Relaxed surfaces of TaC2Ti2Ga2 (P-3m1)

Miller indices refer to the conventional cell with roughly a = 3.1 Å, c = 11.7 Å. A slab's termination, or an adsorbate's site, needn't be the most stable one. Unless it was free, the lattice is the bulk crystal's, which may come from another functional.

A (0001) slab (2 C, 2 Ga, 1 Ta and 2 Ti atoms), relaxed in r2SCAN:
7
Lattice="3.1042 0 0 -1.5521 2.6883 0 0 0 24.0358" pbc="T T F"
Ga 0 0 7.48
Ti 0 1.792 9.591
C 1.552 0.896 10.691
Ta 0 0 12.018
C 0 1.792 13.345
Ti 1.552 0.896 14.445
Ga 0 0 16.555

A (0001) slab with CO added as an adsorbate (9 C, 8 Ga, 1 O, 4 Ta and 8 Ti atoms), relaxed in r2SCAN with the first 16 atoms held:
30
Lattice="6.2085 0 0 -3.1042 5.3767 0 0 0 24.0358" pbc="T T F"
Ga 0 0 6.23
Ga 3.104 0 6.23
Ga -1.552 2.688 6.23
Ga 1.552 2.688 6.23
Ti 0 1.792 8.341
Ti 3.104 1.792 8.341
Ti -1.552 4.481 8.341
Ti 1.552 4.481 8.341
C 1.552 0.896 9.441
C 4.656 0.896 9.441
C 0 3.584 9.441
C 3.104 3.584 9.441
Ta 0 0 10.768
Ta 3.104 0 10.768
Ta -1.552 2.688 10.768
Ta 1.552 2.688 10.768
C -0.006 1.79 12.108
C 3.103 1.794 12.098
C -1.546 4.482 12.096
C 1.555 4.479 12.112
Ti 1.555 0.895 13.193
Ti 4.635 0.899 13.215
Ti 0.003 3.582 13.192
Ti 3.125 3.589 13.202
Ga 6.188 0.033 15.17
Ga 1.85 2.597 15.306
Ga 2.949 0.05 15.359
Ga 4.649 2.601 15.364
C -0.14 3.669 16.283
O 0.89 3.154 16.881

A (0001) slab with CO added as an adsorbate (9 C, 8 Ga, 1 O, 4 Ta and 8 Ti atoms), relaxed in r2SCAN with the first 16 atoms held:
30
Lattice="6.2085 0 0 -3.1042 5.3767 0 0 0 24.0358" pbc="T T F"
Ga 0 0 6.23
Ga 3.104 0 6.23
Ga -1.552 2.688 6.23
Ga 1.552 2.688 6.23
Ti 0 1.792 8.341
Ti 3.104 1.792 8.341
Ti -1.552 4.481 8.341
Ti 1.552 4.481 8.341
C 1.552 0.896 9.441
C 4.656 0.896 9.441
C 0 3.584 9.441
C 3.104 3.584 9.441
Ta 0 0 10.768
Ta 3.104 0 10.768
Ta -1.552 2.688 10.768
Ta 1.552 2.688 10.768
C 0 1.807 12.098
C 3.104 1.782 12.092
C -1.558 4.478 12.108
C 1.558 4.478 12.108
Ti 1.538 0.893 13.188
Ti 4.67 0.893 13.187
Ti 3.105 3.542 13.209
Ti 0 3.603 13.191
Ga 3.1 5.152 15.231
Ga -1.339 2.727 15.344
Ga 1.337 2.722 15.342
Ga 3.106 0.863 15.355
C -0.016 0.063 17.205
O -0.023 0.109 18.341

A (0001) slab with CO added as an adsorbate (9 C, 8 Ga, 1 O, 4 Ta and 8 Ti atoms), relaxed in r2SCAN with the first 16 atoms held:
30
Lattice="6.2085 0 0 -3.1042 5.3767 0 0 0 24.0358" pbc="T T F"
Ga 0 0 6.23
Ga 3.104 0 6.23
Ga -1.552 2.688 6.23
Ga 1.552 2.688 6.23
Ti 0 1.792 8.341
Ti 3.104 1.792 8.341
Ti -1.552 4.481 8.341
Ti 1.552 4.481 8.341
C 1.552 0.896 9.441
C 4.656 0.896 9.441
C 0 3.584 9.441
C 3.104 3.584 9.441
Ta 0 0 10.768
Ta 3.104 0 10.768
Ta -1.552 2.688 10.768
Ta 1.552 2.688 10.768
C -0.005 1.789 12.103
C 3.088 1.796 12.086
C -1.538 4.482 12.11
C 1.559 4.479 12.114
Ti 1.526 0.893 13.214
Ti 4.627 0.909 13.18
Ti 0.013 3.575 13.205
Ti 3.126 3.589 13.166
Ga -0.024 5.24 15.294
Ga 2.417 2.302 15.352
Ga -1.199 2.715 15.436
Ga 2.754 5.214 15.37
C -0.524 1.266 16.95
O -0.428 1.283 18.111

A (0001) slab (8 C, 8 Ga, 4 Ta and 8 Ti atoms), relaxed in r2SCAN with the first 16 atoms held:
28
Lattice="6.2085 0 0 -3.1042 5.3767 0 0 0 24.0358" pbc="T T F"
Ga 0 0 6.23
Ga 3.104 0 6.23
Ga -1.552 2.688 6.23
Ga 1.552 2.688 6.23
Ti 0 1.792 8.341
Ti 3.104 1.792 8.341
Ti -1.552 4.481 8.341
Ti 1.552 4.481 8.341
C 1.552 0.896 9.441
C 4.656 0.896 9.441
C 0 3.584 9.441
C 3.104 3.584 9.441
Ta 0 0 10.768
Ta 3.104 0 10.768
Ta -1.552 2.688 10.768
Ta 1.552 2.688 10.768
C 0 1.807 12.088
C 3.104 1.788 12.086
C -1.558 4.476 12.109
C 1.558 4.475 12.108
Ti 1.537 0.897 13.171
Ti 4.671 0.898 13.169
Ti 3.104 3.549 13.228
Ti 0 3.606 13.208
Ga 3.105 0.599 15.315
Ga 3.098 5.249 15.273
Ga -1.352 2.641 15.353
Ga 1.356 2.645 15.354
